Relaxed surfaces of InO (Pbca)

Miller indices refer to the conventional cell with roughly a = 5.5 Å, b = 9.6 Å, c = 6.0 Å. A slab's termination, or an adsorbate's site, needn't be the most stable one. Unless it was free, the lattice is the bulk crystal's, which may come from another functional.

A (001) slab (16 In and 16 O atoms), relaxed in r2SCAN:
32
Lattice="5.436 0 0 0 9.6348 0 0 0 24.8116" pbc="T T F"
O 3.168 1.866 7.246
O 4.986 6.683 7.246
In 4.945 1.222 7.862
In 3.209 6.039 7.862
In 2.43 3.441 8.263
In 0.288 8.259 8.263
O 0.451 2.91 8.67
O 2.267 7.727 8.67
O 3.2 2.964 10.201
O 4.954 7.782 10.201
In 5.174 3.571 10.546
In 2.98 8.389 10.546
In 2.454 1.355 11.293
In 0.264 6.172 11.293
O 0.475 1.943 11.638
O 2.243 6.76 11.638
O 3.193 1.943 13.174
O 4.961 6.76 13.174
In 5.172 1.355 13.519
In 2.982 6.172 13.519
In 2.456 3.571 14.265
In 0.262 8.389 14.265
O 0.482 2.964 14.61
O 2.236 7.782 14.61
O 3.169 2.91 16.141
O 4.985 7.727 16.141
In 5.148 3.441 16.548
In 3.006 8.259 16.548
In 2.227 1.222 16.949
In 0.491 6.039 16.949
O 0.45 1.866 17.565
O 2.268 6.683 17.565

A (100) slab (16 In and 16 O atoms), relaxed in r2SCAN with the first 16 atoms held:
32
Lattice="5.9663 0 0 0 9.6348 0 0 0 23.5653" pbc="T T F"
O 2.222 1.925 9.888
O 5.205 2.893 9.888
In 2.621 6.124 10.198
In 5.604 8.328 10.198
In 0.362 1.307 10.65
In 3.345 3.511 10.65
O 0.761 6.742 10.959
O 3.744 7.71 10.959
O 0.761 1.925 12.606
O 3.744 2.893 12.606
In 0.362 6.124 12.916
In 3.345 8.328 12.916
In 2.621 1.307 13.368
In 5.604 3.511 13.368
O 2.222 6.742 13.677
O 5.205 7.71 13.677
O 0.451 1.583 7.287
O 3.434 3.235 7.287
In 2.4 1.596 7.791
In 5.383 3.221 7.791
In 0.258 5.914 7.855
In 3.241 8.539 7.855
O 2.047 6.893 8.305
O 5.03 7.56 8.305
O 2.047 2.075 15.261
O 5.03 2.742 15.261
In 0.258 1.096 15.71
In 3.241 3.721 15.71
In 2.4 6.413 15.775
In 5.383 8.039 15.775
O 0.451 6.4 16.278
O 3.434 8.052 16.278

A (111) slab (24 In and 24 O atoms), relaxed in r2SCAN with the first 18 atoms held:
48
Lattice="8.0713 0 0 3.6611 10.4392 0 0 0 25.2705" pbc="T T F"
O 5.664 2.899 10.683
O 9.729 9.086 10.879
O 6.773 7.814 11.414
O 2.754 2.505 11.629
In 3.546 9.391 11.753
In 9.482 4.043 12.062
In 8.117 9.204 12.203
O 3.863 7.42 12.36
In 5.981 3.855 12.511
In 5.751 6.584 12.759
O 7.87 3.02 12.91
In 3.616 1.236 13.068
In 2.25 6.396 13.209
In 8.187 1.048 13.518
O 8.979 7.934 13.641
O 4.959 2.625 13.856
O 2.003 1.353 14.392
O 6.068 7.54 14.587
O 1.786 0.01 7.199
O 10.061 9.961 7.724
O 6.353 3.973 7.943
In 3.512 0.423 8.114
In 8.192 0.365 8.301
In 5.319 5.45 8.708
O 7.509 8.923 8.728
In 9.521 8.445 8.905
In 9.763 5.678 9.143
O 3.445 4.578 9.16
In 7.327 2.781 9.29
In 5.862 7.994 9.513
In 3.81 2.588 9.795
O 4.405 9.402 9.855
O 8.628 4.293 10.147
O 3.104 6.146 15.124
O 7.328 1.037 15.415
In 7.923 7.851 15.475
In 5.87 2.445 15.758
In 4.406 7.658 15.98
In 1.97 4.761 16.128
O 8.287 5.861 16.111
In 2.212 1.994 16.366
O 4.224 1.517 16.542
In 6.413 4.989 16.563
In 3.541 10.075 16.969
In 8.221 10.016 17.156
O 5.379 6.466 17.327
O 1.671 0.479 17.546
O 9.946 10.43 18.071

A (011) slab (48 In and 48 O atoms), relaxed in r2SCAN with the first 42 atoms held:
96
Lattice="10.872 0 0 0 11.3325 0 0 0 29.5574" pbc="T T F"
In 2.944 0.269 11.747
In 8.38 0.269 11.747
O 4.9 10.866 11.733
O 10.336 10.866 11.733
O 3.254 4.377 12.242
O 8.69 4.377 12.242
In 2.492 6.316 12.362
In 7.928 6.316 12.362
In 5.21 4.062 12.907
In 10.646 4.062 12.907
O 0.536 6.001 13.027
O 5.972 6.001 13.027
In 0.226 10.109 13.522
In 5.662 10.109 13.522
O 2.182 10.844 13.537
O 7.618 10.844 13.537
O 3.254 6.77 14.269
O 8.69 6.77 14.269
In 5.21 7.506 14.283
In 10.646 7.506 14.283
O 4.9 0.281 14.779
O 10.336 0.281 14.779
In 0.226 2.221 14.898
In 5.662 2.221 14.898
In 2.944 11.298 15.443
In 8.38 11.298 15.443
O 2.182 1.905 15.563
O 7.618 1.905 15.563
In 2.492 6.013 16.059
In 7.928 6.013 16.059
O 0.536 6.749 16.073
O 5.972 6.749 16.073
O 4.9 2.675 16.805
O 10.336 2.675 16.805
In 2.944 3.41 16.819
In 8.38 3.41 16.819
O 3.254 7.518 17.315
O 8.69 7.518 17.315
In 2.492 9.457 17.435
In 7.928 9.457 17.435
In 5.21 7.203 17.98
In 10.646 7.203 17.98
In 7.974 3.563 6.953
O 8.167 1.269 7.152
In 2.575 2.097 7.452
O 6.016 2.96 7.849
O 0.511 2.574 7.902
In 6.344 0.96 8.058
In 9.863 1.186 8.339
O 2.146 7.664 8.471
O 7.428 7.783 8.517
In 0.383 6.815 8.749
In 5.704 6.849 8.808
O 3.11 3.448 9.14
In 5.018 4.221 9.143
In 10.749 4.158 9.086
O 8.937 3.078 9.183
O 10.337 8.431 9.671
O 4.809 8.472 9.745
In 0.138 10.416 9.79
In 5.71 10.304 9.866
In 8.371 8.099 10.303
In 2.824 8.197 10.329
O 2.12 10.179 10.421
O 7.641 10.042 10.579
In 2.479 2.851 11.037
In 7.91 2.875 11.018
O 0.554 3.627 11
O 5.966 3.647 10.953
O 0.478 9.161 18.045
In 0.239 1.799 18.513
O 2.213 2.48 18.52
O 6.171 8.99 18.507
In 5.737 2.128 18.655
O 7.712 2.816 18.717
O 8.57 10.032 19.336
O 3.14 9.897 19.414
In 10.543 10.626 19.355
O 10.545 3.372 19.785
In 4.691 11.241 19.788
O 4.816 3.437 20.005
In 0.566 5.342 19.999
In 5.084 5.494 20.189
In 8.635 3.859 20.291
In 7.135 9.027 20.45
In 2.879 2.851 20.469
O 2.37 4.796 20.789
O 7.079 5.022 20.883
O 3.157 0.906 21.088
O 9.738 5.456 21.309
O 5.596 10.059 21.284
O 0.187 10.227 21.278
In 8.145 6.725 21.416
In 2.149 10.399 21.351
O 5.236 7.006 21.639
In 4.105 8.607 21.892

A (120) slab (24 In and 24 O atoms), relaxed in r2SCAN with the first 18 atoms held:
48
Lattice="5.9663 0 0 0 14.5269 0 0 0 25.1702" pbc="T T F"
O 3.744 4.354 10.789
O 2.222 10.173 10.775
O 5.205 10.815 11.5
In 3.345 11.795 11.457
In 2.621 8.299 11.61
In 5.604 4.193 11.757
In 0.362 0.698 11.91
O 2.222 1.677 11.868
O 5.205 2.319 12.592
O 0.761 8.139 12.578
O 3.744 8.781 13.303
In 5.604 9.761 13.26
In 0.362 6.265 13.413
In 3.345 2.159 13.56
In 2.621 13.19 13.713
O 0.761 14.17 13.67
O 3.744 0.285 14.395
O 2.222 6.105 14.381
O 4.26 14.393 7.702
In 3.115 1.567 7.921
In 0.22 4.59 8.007
O 1.473 0.26 8.142
In 2.654 13.1 8.31
O 1.65 6.276 8.536
O 4.878 6.298 8.689
O 0.873 12.181 8.833
In 0.288 7.776 8.861
In 5.704 13.999 9.281
O 4.049 12.526 9.662
In 0.377 10.433 9.809
In 3.223 6.219 9.897
O 0.68 3.767 10.036
In 2.496 2.866 10.206
In 3.47 7.593 14.964
O 5.286 6.691 15.134
In 2.743 4.239 15.273
In 5.589 0.025 15.361
O 1.917 12.46 15.508
In 0.262 10.987 15.889
In 5.679 2.682 16.31
O 5.093 12.804 16.337
O 1.088 4.16 16.481
O 4.316 4.183 16.634
In 3.312 11.886 16.86
O 4.493 10.198 17.028
In 5.747 5.868 17.164
In 2.851 8.891 17.249
O 1.706 10.593 17.469
